Relaxed crystal structures

Sc3Rh2Ir (P-3m1), relaxed in r2SCAN:
{"group": "P-3m1", "cell": {"a": 4.542, "c": 5.56}, "sites": [["Ir", "1a", 0, 0, 0], ["Rh", "2d", "1/3", "2/3", 0.3344], ["Sc", "1b", 0, 0, 0.5], ["Sc", "2d", "1/3", "2/3", 0.8341]]}

ScMgRh2 (Fm-3m), relaxed in r2SCAN:
{"group": "Fm-3m", "cell": {"a": 6.296}, "sites": [["Sc", "4a", 0, 0, 0], ["Mg", "4b", 0.5, 0.5, 0.5], ["Rh", "8c", 0.25, 0.25, 0.25]]}

Lu2RhIr (P4/mmm), relaxed in r2SCAN:
{"group": "P4/mmm", "cell": {"a": 4.722, "c": 3.324}, "sites": [["Rh", "1a", 0, 0, 0], ["Ir", "1c", 0.5, 0.5, 0], ["Lu", "2e", 0, 0.5, 0.5]]}

Lu2RhIr (Amm2), relaxed in r2SCAN:
{"group": "Amm2", "cell": {"a": 4.166, "b": 3.7, "c": 10.297}, "sites": [["Lu", "2a", 0, 0, 0.14], ["Rh", "2a", 0, 0, 0.4111], ["Lu", "2b", 0.5, 0, 0.8521], ["Ir", "2b", 0.5, 0, 0.5778]]}

Lu2RhIr (P4/mmm), relaxed in r2SCAN:
{"group": "P4/mmm", "cell": {"a": 3.339, "c": 6.652}, "sites": [["Rh", "1a", 0, 0, 0], ["Ir", "1b", 0, 0, 0.5], ["Lu", "2h", 0.5, 0.5, 0.2506]]}
